Relaxed structures from a DFT study of Re on W's site beside a vacancy of Se in free-standing monolayer 2H-WSe2

They can include metastable forms and reference structures, such as a clean host or a free molecule. Learned potentials proposed many of the starting structures, and made any amorphous part.

A slab (ReSe71W35, charge +2, net moment 1 μB), relaxed in r2SCAN+rVV10:
107
Lattice="19.7951 0 0 -9.8975 17.143 0 0 0 19" pbc="T T F"
Se 0 1.893 7.718
Se 3.279 1.929 7.861
Se 6.594 1.914 7.924
Se 9.897 1.908 7.939
Se 13.2 1.914 7.925
Se 16.514 1.93 7.86
Se -1.664 4.733 7.871
Se 1.663 4.733 7.871
Se 4.951 4.761 7.918
Se 8.246 4.766 7.943
Se 11.548 4.766 7.943
Se 14.842 4.761 7.919
Se -3.302 7.611 7.925
Se -0.001 7.611 7.904
Se 3.301 7.611 7.925
Se 6.603 7.619 7.944
Se 13.191 7.619 7.944
Se -4.956 10.471 7.94
Se -1.655 10.472 7.93
Se 1.655 10.472 7.93
Se 4.956 10.471 7.94
Se 8.248 10.477 7.942
Se 11.547 10.476 7.942
Se -6.608 13.336 7.917
Se -3.3 13.332 7.927
Se 0 13.33 7.93
Se 3.3 13.333 7.928
Se 6.608 13.337 7.917
Se 9.898 13.329 7.917
Se -8.283 16.203 7.868
Se -4.952 16.188 7.903
Se -1.653 16.196 7.926
Se 1.652 16.196 7.926
Se 4.952 16.189 7.903
Se 8.283 16.203 7.869
Se 9.897 7.617 7.951
W 3.255 0.02 9.528
W 16.54 0.02 9.527
Re 0.002 0.129 9.455
W -1.542 2.779 9.472
W 1.54 2.78 9.473
W -0.001 5.667 9.534
W 6.58 0.007 9.583
W 13.215 0.006 9.583
W 4.916 2.855 9.576
W 8.24 2.859 9.603
W 11.554 2.859 9.604
W 14.878 2.855 9.576
W 3.291 5.689 9.577
W 6.586 5.709 9.606
W 9.897 5.709 9.615
W 13.208 5.708 9.606
W 16.503 5.688 9.577
W -1.643 8.552 9.586
W 1.642 8.553 9.586
W 4.944 8.56 9.604
W 8.249 8.576 9.615
W 11.545 8.576 9.615
W 14.85 8.559 9.605
W -6.605 11.445 9.603
W -3.305 11.429 9.598
W 0 11.419 9.594
W 3.304 11.429 9.598
W 6.604 11.446 9.603
W 9.898 11.437 9.602
W -8.263 14.322 9.568
W -4.964 14.291 9.582
W -1.652 14.292 9.593
W 1.651 14.292 9.593
W 4.964 14.291 9.582
W 8.263 14.321 9.568
W -0.001 17.141 9.597
Se 3.179 1.902 11.192
Se 16.615 1.902 11.192
Se -1.597 4.649 11.185
Se 1.596 4.65 11.185
Se 0 7.562 11.234
Se 9.898 13.371 11.248
Se -4.999 16.213 11.226
Se 4.999 16.213 11.226
Se -8.33 16.314 11.172
Se 8.33 16.313 11.171
Se 6.563 1.904 11.253
Se 9.897 1.901 11.267
Se 13.231 1.904 11.253
Se 4.922 4.743 11.259
Se 14.872 4.742 11.259
Se 8.236 4.757 11.276
Se 11.557 4.757 11.277
Se -3.28 7.588 11.256
Se 3.278 7.589 11.256
Se 6.592 7.615 11.276
Se 9.897 7.617 11.282
Se 13.202 7.615 11.276
Se -4.951 10.476 11.266
Se -1.651 10.461 11.257
Se 1.65 10.462 11.257
Se 4.951 10.476 11.266
Se 8.247 10.492 11.275
Se 11.547 10.491 11.276
Se -3.31 13.344 11.255
Se 0 13.331 11.258
Se 3.309 13.345 11.255
Se -6.621 13.373 11.254
Se 6.62 13.373 11.254
Se -1.667 16.198 11.257
Se 1.666 16.198 11.257

A slab (ReSe71W35, charge +1), relaxed in r2SCAN+rVV10:
107
Lattice="19.7951 0 0 -9.8975 17.143 0 0 0 19" pbc="T T F"
Se 0 1.895 7.72
Se 3.282 1.928 7.859
Se 6.594 1.913 7.922
Se 9.897 1.911 7.936
Se 13.201 1.913 7.922
Se 16.512 1.928 7.859
Se -1.663 4.734 7.865
Se 1.662 4.733 7.866
Se 4.954 4.764 7.918
Se 8.25 4.765 7.942
Se 11.545 4.765 7.942
Se 14.841 4.764 7.918
Se -3.305 7.61 7.924
Se 0 7.613 7.906
Se 3.304 7.61 7.924
Se 6.602 7.62 7.942
Se 9.897 7.62 7.949
Se 13.193 7.619 7.943
Se -4.956 10.474 7.938
Se -1.653 10.472 7.928
Se 1.652 10.472 7.927
Se 4.955 10.474 7.938
Se 8.25 10.476 7.942
Se 11.545 10.475 7.942
Se -6.606 13.336 7.92
Se -3.301 13.331 7.925
Se 0 13.333 7.928
Se 3.301 13.331 7.925
Se 6.605 13.336 7.919
Se 9.897 13.331 7.915
Se -8.284 16.203 7.87
Se -4.949 16.191 7.9
Se -1.65 16.195 7.926
Se 1.65 16.195 7.926
Se 4.949 16.191 7.9
Se 8.284 16.202 7.871
W 3.256 0.017 9.526
W 16.538 0.017 9.525
Re 0.001 0.131 9.456
W -1.546 2.784 9.467
W 1.546 2.783 9.468
W 0 5.664 9.531
W 6.582 0.008 9.58
W 9.897 0.004 9.594
W 13.213 0.007 9.58
W 4.918 2.857 9.573
W 8.239 2.856 9.6
W 11.556 2.857 9.601
W 14.877 2.857 9.573
W 3.287 5.685 9.573
W 6.591 5.71 9.602
W 9.897 5.714 9.612
W 13.203 5.71 9.603
W 16.508 5.685 9.573
W -4.945 8.564 9.602
W -1.648 8.553 9.583
W 1.647 8.554 9.583
W 4.945 8.564 9.602
W 8.247 8.574 9.612
W 11.547 8.574 9.613
W -6.606 11.441 9.601
W -3.302 11.428 9.595
W 0 11.423 9.591
W 3.302 11.428 9.595
W 6.605 11.441 9.6
W 9.898 11.442 9.601
W -8.265 14.322 9.567
W -4.96 14.296 9.579
W -1.654 14.288 9.59
W 1.654 14.289 9.59
W 4.96 14.296 9.579
W 8.264 14.321 9.567
Se 3.183 1.902 11.186
Se 6.562 1.904 11.249
Se 13.232 1.904 11.249
Se 16.612 1.902 11.186
Se -1.595 4.649 11.183
Se 1.595 4.649 11.183
Se 0 7.563 11.226
Se -6.618 13.372 11.247
Se 6.617 13.372 11.248
Se 9.897 13.373 11.247
Se -4.996 16.215 11.223
Se 4.996 16.216 11.223
Se -8.329 16.313 11.17
Se 8.328 16.312 11.169
Se 9.897 1.904 11.263
Se 4.924 4.746 11.252
Se 14.871 4.746 11.252
Se 8.239 4.756 11.271
Se 11.555 4.756 11.272
Se -3.282 7.587 11.251
Se 3.281 7.587 11.25
Se 6.59 7.615 11.272
Se 9.897 7.62 11.28
Se 13.204 7.615 11.272
Se -4.95 10.479 11.263
Se -1.648 10.461 11.253
Se 1.648 10.461 11.253
Se 4.95 10.479 11.263
Se 8.249 10.49 11.271
Se 11.546 10.49 11.272
Se -3.311 13.343 11.252
Se 0 13.334 11.254
Se 3.31 13.343 11.252
Se -1.664 16.197 11.251
Se 1.663 16.197 11.251

A slab (ReSe71W35, net moment 1 μB), relaxed in r2SCAN+rVV10:
107
Lattice="19.7951 0 0 -9.8975 17.143 0 0 0 19" pbc="T T F"
Se -0.001 1.861 7.723
Se -8.246 16.182 7.836
Se 8.245 16.182 7.838
Se 3.271 1.929 7.879
Se 6.59 1.913 7.928
Se 9.898 1.912 7.946
Se 13.204 1.913 7.93
Se 16.523 1.929 7.881
Se -1.658 4.74 7.865
Se 1.657 4.74 7.865
Se 4.95 4.762 7.925
Se 8.247 4.762 7.949
Se 11.547 4.761 7.95
Se 14.844 4.761 7.926
Se -3.302 7.609 7.925
Se 0 7.625 7.9
Se 3.301 7.609 7.925
Se 6.599 7.615 7.943
Se 9.897 7.614 7.949
Se 13.196 7.615 7.943
Se -4.951 10.471 7.935
Se -1.652 10.477 7.926
Se 1.652 10.477 7.927
Se 4.95 10.471 7.936
Se 8.247 10.47 7.936
Se 11.547 10.469 7.935
Se -6.597 13.329 7.911
Se -3.298 13.334 7.925
Se 0 13.337 7.931
Se 3.298 13.334 7.927
Se 6.596 13.329 7.913
Se 9.897 13.324 7.899
Se -4.944 16.194 7.9
Se -1.649 16.198 7.933
Se 1.649 16.198 7.934
Se 4.944 16.194 7.903
Re 0 0.041 9.404
W 3.264 0.013 9.525
W 16.53 0.013 9.527
W -1.498 2.824 9.477
W 1.496 2.824 9.476
W 0 5.686 9.53
W -8.259 14.314 9.547
W 8.259 14.314 9.548
W 6.582 0.006 9.585
W 9.897 0.003 9.602
W 13.212 0.006 9.588
W 4.917 2.858 9.576
W 8.235 2.854 9.608
W 11.559 2.854 9.609
W 14.878 2.858 9.578
W -3.28 5.686 9.576
W 3.279 5.686 9.575
W 6.587 5.71 9.606
W 9.897 5.712 9.616
W 13.207 5.71 9.607
W -4.943 8.564 9.601
W -1.647 8.56 9.581
W 1.646 8.561 9.581
W 4.942 8.564 9.601
W 8.246 8.572 9.609
W 11.549 8.572 9.609
W -6.603 11.437 9.593
W -3.301 11.43 9.593
W 0 11.427 9.591
W 3.3 11.43 9.594
W 6.602 11.437 9.595
W 9.897 11.437 9.589
W -4.959 14.296 9.576
W -1.654 14.29 9.593
W 1.653 14.29 9.595
W 4.958 14.296 9.578
Se -8.332 16.299 11.15
Se 3.157 1.914 11.178
Se 16.638 1.914 11.179
Se -1.579 4.67 11.202
Se 1.578 4.669 11.201
Se -3.279 7.589 11.249
Se 0 7.577 11.226
Se 3.278 7.589 11.249
Se -6.622 13.37 11.237
Se 6.622 13.37 11.238
Se 9.898 13.372 11.227
Se -4.997 16.213 11.224
Se 4.996 16.213 11.226
Se 8.333 16.299 11.151
Se 6.556 1.903 11.256
Se 9.897 1.904 11.27
Se 13.238 1.903 11.258
Se 4.917 4.745 11.254
Se 14.878 4.746 11.255
Se 8.237 4.757 11.274
Se 11.557 4.757 11.275
Se 6.588 7.616 11.271
Se 9.897 7.621 11.277
Se 13.206 7.617 11.271
Se -4.95 10.48 11.259
Se -1.649 10.465 11.251
Se 1.648 10.465 11.252
Se 4.949 10.479 11.26
Se 8.25 10.491 11.263
Se 11.545 10.491 11.262
Se -3.313 13.343 11.251
Se -0.001 13.334 11.257
Se 3.312 13.343 11.253
Se -1.665 16.196 11.257
Se 1.663 16.196 11.258

A slab (ReSe71W35, charge +1), relaxed in HSE06:
107
Lattice="19.7233 0 0 -9.8616 17.0809 0 0 0 19" pbc="T T F"
Se -0.001 1.888 7.729
Se 3.272 1.923 7.859
Se 6.57 1.907 7.921
Se 9.861 1.905 7.935
Se 13.153 1.906 7.921
Se 16.453 1.923 7.858
Se -1.657 4.716 7.867
Se 1.658 4.716 7.866
Se 4.936 4.747 7.918
Se 8.22 4.748 7.94
Se 11.503 4.749 7.94
Se 14.787 4.748 7.918
Se -3.293 7.583 7.923
Se 0 7.586 7.905
Se 3.292 7.583 7.923
Se 6.578 7.592 7.941
Se 9.862 7.593 7.947
Se 13.145 7.592 7.941
Se -4.938 10.437 7.937
Se -1.647 10.434 7.927
Se 1.647 10.434 7.926
Se 4.937 10.436 7.937
Se 8.22 10.438 7.941
Se 11.503 10.438 7.94
Se -6.583 13.289 7.92
Se -3.289 13.283 7.924
Se 0 13.284 7.927
Se 3.289 13.282 7.924
Se 6.582 13.288 7.919
Se 9.861 13.284 7.915
Se -8.257 16.148 7.872
Se -4.931 16.132 7.9
Se -1.644 16.136 7.925
Se 1.644 16.136 7.925
Se 4.931 16.131 7.898
Se 8.258 16.144 7.872
W 3.243 0.016 9.523
W 16.479 0.015 9.521
Re 0.001 0.13 9.455
W -1.545 2.775 9.465
W 1.547 2.774 9.464
W 0.001 5.644 9.528
W 6.558 0.008 9.576
W 9.862 0.004 9.59
W 13.165 0.007 9.575
W 4.9 2.847 9.569
W 8.209 2.847 9.596
W 11.514 2.847 9.596
W 14.824 2.846 9.568
W 3.275 5.665 9.569
W 6.568 5.69 9.598
W 9.862 5.694 9.607
W 13.156 5.689 9.598
W 16.448 5.665 9.569
W -4.927 8.533 9.598
W -1.642 8.523 9.579
W 1.641 8.523 9.579
W 4.927 8.533 9.598
W 8.218 8.544 9.608
W 11.506 8.544 9.608
W -6.583 11.4 9.596
W -3.29 11.387 9.591
W 0 11.382 9.587
W 3.29 11.386 9.591
W 6.581 11.4 9.596
W 9.862 11.401 9.597
W -4.942 14.245 9.575
W -1.648 14.237 9.586
W 1.648 14.237 9.585
W 4.942 14.244 9.574
W -8.236 14.274 9.564
W 8.234 14.27 9.563
Se 3.174 1.894 11.182
Se 6.539 1.897 11.242
Se 13.184 1.897 11.241
Se 16.549 1.894 11.18
Se -1.589 4.635 11.177
Se 1.591 4.634 11.177
Se 4.907 4.73 11.245
Se 14.817 4.729 11.245
Se 0 7.537 11.219
Se -3.27 7.56 11.243
Se 3.27 7.56 11.243
Se -1.642 10.424 11.245
Se 1.642 10.424 11.245
Se -6.594 13.325 11.24
Se -3.298 13.294 11.245
Se 0 13.286 11.246
Se 3.298 13.294 11.244
Se 6.593 13.324 11.241
Se 9.861 13.325 11.241
Se -1.657 16.138 11.244
Se 1.657 16.138 11.243
Se -4.977 16.157 11.216
Se 4.978 16.156 11.215
Se -8.3 16.255 11.166
Se 8.297 16.252 11.162
Se 9.862 1.897 11.255
Se 8.21 4.74 11.264
Se 11.513 4.74 11.263
Se 6.567 7.588 11.264
Se 9.862 7.593 11.271
Se 13.157 7.587 11.264
Se -4.932 10.442 11.255
Se 4.932 10.441 11.255
Se 8.219 10.453 11.263
Se 11.504 10.452 11.264

A slab (ReSe71W35, net moment 1 μB), relaxed in HSE06:
107
Lattice="19.7233 0 0 -9.8616 17.0809 0 0 0 19" pbc="T T F"
Se 0 1.853 7.731
Se -8.215 16.125 7.838
Se 8.215 16.124 7.837
Se 3.26 1.922 7.88
Se 6.567 1.907 7.927
Se 9.861 1.906 7.944
Se 13.156 1.907 7.927
Se 16.463 1.922 7.878
Se -1.654 4.722 7.861
Se 1.653 4.72 7.863
Se 4.933 4.745 7.924
Se 8.218 4.746 7.948
Se 11.505 4.746 7.948
Se 14.79 4.745 7.924
Se -3.291 7.581 7.923
Se 0 7.597 7.897
Se 3.29 7.58 7.923
Se 6.576 7.588 7.942
Se 9.861 7.588 7.949
Se 13.147 7.589 7.942
Se -4.933 10.433 7.934
Se -1.646 10.439 7.923
Se 1.646 10.439 7.923
Se 4.933 10.433 7.933
Se 8.217 10.433 7.935
Se 11.506 10.433 7.935
Se -6.573 13.281 7.911
Se -3.286 13.286 7.924
Se 0 13.289 7.928
Se 3.286 13.286 7.923
Se 6.572 13.281 7.91
Se 9.862 13.276 7.9
Se -4.926 16.136 7.901
Se -1.643 16.14 7.931
Se 1.642 16.139 7.93
Se 4.926 16.135 7.9
Re 0.001 0.036 9.401
W 3.254 0.014 9.524
W 16.469 0.014 9.522
W -1.498 2.815 9.47
W 1.497 2.813 9.473
W 0 5.664 9.524
W -8.229 14.264 9.544
W 8.229 14.263 9.543
W 6.559 0.006 9.581
W 9.862 0.004 9.596
W 13.164 0.006 9.58
W 4.9 2.849 9.573
W 8.206 2.845 9.603
W 11.517 2.845 9.603
W 14.823 2.849 9.572
W -3.268 5.665 9.57
W 3.267 5.665 9.571
W 6.564 5.69 9.602
W 9.861 5.692 9.611
W 13.159 5.69 9.601
W -4.925 8.533 9.596
W -1.641 8.529 9.574
W 1.64 8.53 9.574
W 4.925 8.533 9.595
W 8.216 8.541 9.605
W 11.507 8.542 9.605
W -6.579 11.396 9.589
W -3.289 11.389 9.588
W 0 11.386 9.584
W 3.288 11.388 9.587
W 6.578 11.396 9.589
W 9.861 11.397 9.585
W -4.94 14.245 9.572
W -1.647 14.238 9.588
W 1.647 14.238 9.587
W 4.94 14.244 9.571
Se -8.302 16.24 11.144
Se 8.302 16.239 11.141
Se 3.151 1.907 11.173
Se 6.534 1.897 11.248
Se 13.19 1.896 11.248
Se 16.574 1.907 11.17
Se -1.572 4.653 11.192
Se 1.573 4.654 11.193
Se 4.9 4.73 11.247
Se 14.823 4.729 11.246
Se 0 7.55 11.215
Se -3.267 7.562 11.239
Se 3.266 7.562 11.24
Se -1.642 10.427 11.241
Se 1.642 10.427 11.241
Se -6.598 13.322 11.229
Se -3.3 13.294 11.242
Se 0 13.286 11.246
Se 3.3 13.294 11.242
Se 6.597 13.321 11.229
Se 9.862 13.325 11.22
Se -1.657 16.137 11.248
Se 1.658 16.137 11.248
Se -4.976 16.155 11.218
Se 4.977 16.155 11.216
Se 9.862 1.898 11.261
Se 8.207 4.741 11.267
Se 11.516 4.741 11.266
Se 6.565 7.59 11.263
Se 9.861 7.594 11.269
Se 13.158 7.59 11.263
Se -4.931 10.442 11.25
Se 4.931 10.442 11.25
Se 8.219 10.454 11.255
Se 11.503 10.453 11.255

A slab (ReSe71W35, charge -1), relaxed in r2SCAN+rVV10:
107
Lattice="19.7951 0 0 -9.8975 17.143 0 0 0 19" pbc="T T F"
Se -0.001 1.835 7.718
Se -8.223 16.157 7.81
Se 8.225 16.159 7.812
Se 3.245 1.935 7.901
Se 6.583 1.912 7.934
Se 13.21 1.912 7.934
Se 16.547 1.935 7.899
Se -1.655 4.757 7.86
Se 1.654 4.755 7.862
Se 4.943 4.757 7.935
Se 14.85 4.757 7.933
Se -3.301 7.611 7.926
Se 0 7.645 7.89
Se 3.301 7.61 7.927
Se 6.596 7.609 7.949
Se 13.198 7.609 7.949
Se -4.949 10.468 7.935
Se -1.653 10.486 7.924
Se 1.652 10.486 7.924
Se 4.949 10.468 7.936
Se 8.245 10.46 7.935
Se 11.55 10.46 7.935
Se -6.591 13.32 7.905
Se -3.297 13.337 7.924
Se 0 13.344 7.931
Se 3.297 13.337 7.924
Se 6.591 13.32 7.905
Se 9.898 13.309 7.886
Se -4.945 16.198 7.899
Se -1.65 16.201 7.938
Se 1.649 16.201 7.938
Se 4.945 16.198 7.899
Se 9.897 1.912 7.956
Se 8.244 4.757 7.961
Se 11.55 4.757 7.96
Se 9.897 7.607 7.957
Re 9.902 17.118 9.355
W -1.433 2.878 9.486
W 1.427 2.877 9.489
W -0.001 5.719 9.526
W -8.257 14.305 9.531
W 8.257 14.304 9.531
W -6.646 17.136 9.519
W 6.644 17.138 9.52
W 6.579 0.005 9.59
W 9.897 0.003 9.609
W 13.215 0.005 9.59
W 8.23 2.849 9.618
W 11.563 2.849 9.617
W 4.911 2.854 9.581
W 14.882 2.855 9.579
W -3.273 5.691 9.577
W 3.271 5.691 9.579
W 6.582 5.707 9.614
W 9.897 5.707 9.625
W 13.212 5.707 9.613
W -4.94 8.564 9.602
W -1.645 8.571 9.578
W 1.645 8.571 9.578
W 4.94 8.564 9.603
W 8.244 8.567 9.613
W 11.551 8.567 9.613
W -6.601 11.433 9.591
W -3.301 11.434 9.592
W 0 11.434 9.589
W 3.301 11.434 9.592
W 6.601 11.434 9.591
W 9.898 11.429 9.584
W -4.958 14.296 9.573
W -1.654 14.291 9.595
W 1.654 14.291 9.595
W 4.958 14.296 9.573
Se -8.347 16.288 11.136
Se 8.349 16.289 11.133
Se 3.119 1.918 11.16
Se 16.674 1.92 11.16
Se -1.561 4.698 11.221
Se 1.559 4.698 11.222
Se -3.274 7.594 11.249
Se 0 7.598 11.226
Se 3.274 7.595 11.25
Se -1.649 10.473 11.249
Se 1.649 10.473 11.249
Se -6.625 13.369 11.23
Se 6.625 13.37 11.23
Se 9.897 13.368 11.213
Se -5.006 16.213 11.221
Se 5.006 16.213 11.221
Se 6.546 1.898 11.265
Se 9.897 1.902 11.277
Se 13.248 1.898 11.264
Se 4.905 4.74 11.258
Se 14.889 4.74 11.257
Se 8.233 4.754 11.282
Se 11.562 4.754 11.281
Se 6.584 7.615 11.275
Se 9.897 7.619 11.281
Se 13.211 7.615 11.275
Se -4.948 10.481 11.258
Se 4.948 10.482 11.258
Se 8.249 10.489 11.261
Se 11.546 10.489 11.261
Se -3.316 13.346 11.25
Se 0 13.337 11.256
Se 3.316 13.346 11.25
Se -1.667 16.195 11.261
Se 1.667 16.195 11.261

A slab (ReSe71W35, charge -1, net moment 2 μB), relaxed in r2SCAN+rVV10:
107
Lattice="19.7951 0 0 -9.8975 17.143 0 0 0 19" pbc="T T F"
Se -0.001 1.875 7.734
Se 3.315 1.91 7.835
Se 16.479 1.91 7.836
Se -1.657 4.749 7.85
Se 1.656 4.749 7.85
Se -8.243 16.196 7.838
Se 8.243 16.195 7.838
Se 6.602 1.91 7.91
Se 9.897 1.909 7.928
Se 13.193 1.91 7.91
Se 4.954 4.766 7.907
Se 8.25 4.766 7.933
Se 11.545 4.766 7.933
Se 14.84 4.766 7.907
Se -3.301 7.613 7.916
Se 0 7.614 7.899
Se 3.301 7.613 7.916
Se 6.6 7.623 7.935
Se 9.897 7.624 7.941
Se 13.195 7.623 7.935
Se -4.952 10.475 7.932
Se -1.651 10.472 7.922
Se 1.65 10.472 7.922
Se 4.951 10.475 7.931
Se 8.249 10.481 7.934
Se 11.546 10.481 7.934
Se -6.599 13.337 7.909
Se -3.295 13.327 7.918
Se 0 13.329 7.922
Se 3.295 13.328 7.918
Se 6.598 13.337 7.908
Se 9.897 13.341 7.903
Se -4.934 16.185 7.885
Se -1.645 16.19 7.917
Se 1.644 16.19 7.917
Se 4.934 16.185 7.885
Re 0 0.057 9.413
W -1.589 2.79 9.44
W 1.588 2.789 9.44
W 3.293 0.021 9.511
W 16.502 0.021 9.511
W -0.001 5.675 9.526
W -8.255 14.328 9.546
W 8.254 14.328 9.546
W 6.592 0.001 9.568
W 9.897 0 9.586
W 13.203 0 9.569
W 4.926 2.854 9.554
W 8.241 2.856 9.59
W 11.553 2.856 9.59
W 14.868 2.854 9.554
W -3.284 5.687 9.557
W 3.283 5.687 9.557
W 6.592 5.712 9.59
W 9.897 5.716 9.602
W 13.203 5.712 9.591
W -4.942 8.566 9.593
W -1.646 8.558 9.576
W 1.645 8.558 9.575
W 4.941 8.566 9.593
W 8.246 8.578 9.602
W 11.548 8.579 9.602
W -6.601 11.444 9.591
W -3.298 11.428 9.588
W 0 11.423 9.586
W 3.297 11.428 9.588
W 6.601 11.444 9.59
W 9.897 11.45 9.588
W -4.951 14.294 9.569
W -1.651 14.286 9.583
W 1.65 14.286 9.583
W 4.95 14.294 9.569
Se -8.319 16.323 11.146
Se 8.319 16.322 11.146
Se 3.196 1.904 11.179
Se 6.564 1.903 11.235
Se 13.23 1.902 11.236
Se 16.599 1.904 11.18
Se -1.597 4.641 11.173
Se 1.596 4.64 11.172
Se 4.92 4.744 11.232
Se 14.874 4.744 11.233
Se -3.28 7.583 11.24
Se 0 7.565 11.218
Se 3.279 7.583 11.239
Se -1.648 10.461 11.247
Se 1.647 10.461 11.247
Se -3.308 13.341 11.244
Se 0 13.332 11.248
Se 3.307 13.341 11.244
Se -6.619 13.379 11.233
Se 6.618 13.378 11.233
Se 9.897 13.39 11.224
Se -4.983 16.212 11.212
Se -1.661 16.195 11.243
Se 1.66 16.195 11.243
Se 4.983 16.212 11.212
Se 9.897 1.903 11.252
Se 8.238 4.757 11.258
Se 11.556 4.757 11.258
Se 6.589 7.616 11.259
Se 9.897 7.624 11.266
Se 13.205 7.616 11.259
Se -4.949 10.48 11.253
Se 4.948 10.48 11.253
Se 8.249 10.497 11.257
Se 11.545 10.497 11.258

A slab (ReSe71W35, charge -1), relaxed in HSE06:
107
Lattice="19.7233 0 0 -9.8616 17.0809 0 0 0 19" pbc="T T F"
Se -0.001 1.828 7.725
Se -8.189 16.099 7.811
Se 8.19 16.101 7.813
Se 3.235 1.929 7.9
Se 6.561 1.906 7.935
Se 13.162 1.906 7.935
Se 16.486 1.929 7.899
Se -1.65 4.739 7.858
Se 1.65 4.738 7.859
Se 4.927 4.74 7.934
Se 14.795 4.741 7.934
Se -3.29 7.583 7.926
Se 0 7.62 7.888
Se 3.289 7.582 7.926
Se 6.573 7.582 7.948
Se 13.15 7.582 7.948
Se -4.93 10.431 7.935
Se -1.647 10.449 7.924
Se 1.646 10.449 7.924
Se 4.93 10.431 7.935
Se 8.215 10.423 7.934
Se 11.508 10.423 7.934
Se -6.565 13.271 7.905
Se -3.284 13.289 7.925
Se 0 13.296 7.932
Se 3.284 13.289 7.925
Se 6.565 13.272 7.905
Se 9.862 13.262 7.887
Se -4.926 16.139 7.901
Se -1.643 16.143 7.939
Se 1.643 16.143 7.939
Se 4.927 16.14 7.902
Se 9.861 1.906 7.957
Se 8.215 4.741 7.96
Se 11.508 4.741 7.96
Se 9.861 7.58 7.956
Re 9.865 17.049 9.351
W -1.434 2.87 9.48
W 1.431 2.868 9.481
W -0.001 5.698 9.518
W -8.226 14.253 9.528
W 8.227 14.253 9.528
W -6.619 17.077 9.518
W 6.619 17.079 9.518
W 6.556 0.006 9.588
W 9.862 0.003 9.606
W 13.167 0.006 9.588
W 4.895 2.846 9.578
W 8.201 2.84 9.614
W 11.521 2.84 9.614
W 14.828 2.847 9.577
W -3.261 5.67 9.574
W 3.26 5.669 9.575
W 6.559 5.688 9.61
W 9.861 5.687 9.621
W 13.163 5.688 9.61
W -4.923 8.533 9.599
W -1.639 8.54 9.573
W 1.639 8.54 9.573
W 4.922 8.533 9.599
W 8.214 8.536 9.609
W 11.508 8.537 9.609
W -6.577 11.391 9.587
W -3.289 11.393 9.589
W 0 11.392 9.586
W 3.289 11.393 9.589
W 6.576 11.392 9.588
W 9.862 11.388 9.58
W -4.939 14.243 9.57
W -1.648 14.24 9.593
W 1.648 14.24 9.593
W 4.94 14.244 9.57
Se -8.317 16.226 11.128
Se 8.32 16.227 11.126
Se 3.112 1.913 11.154
Se 16.61 1.915 11.154
Se -1.553 4.682 11.212
Se 1.551 4.681 11.212
Se -3.262 7.566 11.241
Se 0 7.569 11.216
Se 3.261 7.566 11.241
Se -1.643 10.434 11.242
Se 1.643 10.434 11.242
Se -6.601 13.32 11.223
Se -3.304 13.297 11.244
Se 3.304 13.297 11.244
Se 6.601 13.32 11.223
Se 9.862 13.32 11.205
Se -4.988 16.154 11.215
Se 4.988 16.154 11.216
Se 6.523 1.893 11.258
Se 9.861 1.896 11.27
Se 13.199 1.893 11.258
Se 4.889 4.725 11.251
Se 8.203 4.738 11.275
Se 11.519 4.738 11.274
Se 14.833 4.725 11.251
Se 6.561 7.589 11.268
Se 9.861 7.593 11.273
Se 13.162 7.589 11.267
Se -4.93 10.443 11.251
Se 4.93 10.443 11.251
Se 8.22 10.452 11.253
Se 11.503 10.452 11.253
Se 0 13.289 11.25
Se -1.661 16.137 11.255
Se 1.661 16.137 11.255

A slab (ReSe71W35, charge -1, net moment 2 μB), relaxed in HSE06:
107
Lattice="19.7233 0 0 -9.8616 17.0809 0 0 0 19" pbc="T T F"
Se 0 1.867 7.741
Se 3.308 1.9 7.833
Se 16.415 1.9 7.833
Se -1.652 4.736 7.847
Se 1.652 4.736 7.847
Se -8.213 16.136 7.838
Se 8.212 16.135 7.838
Se 6.58 1.902 7.91
Se 9.862 1.902 7.928
Se 13.143 1.902 7.91
Se 4.938 4.749 7.907
Se 8.221 4.749 7.933
Se 11.503 4.749 7.933
Se 14.785 4.749 7.907
Se -3.29 7.586 7.915
Se 0 7.588 7.899
Se 3.29 7.586 7.915
Se 6.577 7.595 7.934
Se 9.862 7.596 7.941
Se 13.147 7.595 7.934
Se -4.934 10.437 7.931
Se -1.645 10.435 7.922
Se 1.644 10.435 7.922
Se 4.933 10.437 7.932
Se 8.219 10.442 7.933
Se 11.504 10.442 7.933
Se -6.574 13.287 7.909
Se -3.283 13.279 7.919
Se 0 13.28 7.923
Se 3.282 13.278 7.919
Se 6.574 13.287 7.909
Se 9.861 13.29 7.902
Se -4.914 16.125 7.886
Se -1.638 16.13 7.917
Se 1.638 16.13 7.917
Se 4.914 16.124 7.886
Re 0 0.047 9.408
W -1.591 2.785 9.432
W 1.591 2.785 9.432
W 3.281 0.017 9.508
W 16.442 0.016 9.508
W 4.911 2.844 9.55
W 14.812 2.843 9.55
W 0 5.656 9.522
W -8.225 14.275 9.542
W 8.225 14.274 9.542
W 6.569 0.001 9.565
W 9.861 0 9.583
W 13.154 0 9.565
W 8.212 2.846 9.586
W 11.511 2.845 9.586
W -3.273 5.667 9.552
W 3.273 5.667 9.553
W 6.569 5.692 9.587
W 9.862 5.695 9.598
W 13.154 5.692 9.586
W -4.925 8.535 9.589
W -1.64 8.527 9.572
W 1.64 8.527 9.572
W 4.925 8.535 9.589
W 8.217 8.547 9.598
W 11.506 8.547 9.598
W -6.578 11.401 9.587
W -3.286 11.386 9.585
W 0 11.381 9.583
W 3.286 11.386 9.585
W 6.577 11.401 9.587
W 9.861 11.406 9.584
W -4.932 14.241 9.565
W -1.644 14.234 9.581
W 1.644 14.234 9.581
W 4.932 14.241 9.566
Se -8.289 16.261 11.138
Se 8.289 16.261 11.139
Se 3.189 1.897 11.171
Se 6.542 1.896 11.228
Se 9.862 1.896 11.245
Se 13.182 1.896 11.228
Se 16.535 1.896 11.171
Se -1.594 4.626 11.165
Se 1.593 4.626 11.165
Se 4.904 4.726 11.225
Se 14.82 4.726 11.224
Se 0 7.538 11.211
Se -3.269 7.555 11.232
Se 3.268 7.555 11.232
Se -4.931 10.441 11.246
Se -1.642 10.422 11.24
Se 1.642 10.422 11.24
Se 4.931 10.441 11.246
Se -6.595 13.329 11.226
Se -3.296 13.292 11.238
Se 0 13.283 11.242
Se 3.295 13.292 11.238
Se 6.594 13.328 11.226
Se 9.862 13.34 11.217
Se -1.654 16.136 11.237
Se 1.654 16.136 11.237
Se -4.963 16.153 11.205
Se 4.963 16.152 11.205
Se 8.209 4.74 11.251
Se 11.514 4.74 11.251
Se 6.566 7.588 11.252
Se 9.862 7.596 11.259
Se 13.157 7.588 11.252
Se 8.22 10.459 11.251
Se 11.503 10.459 11.25
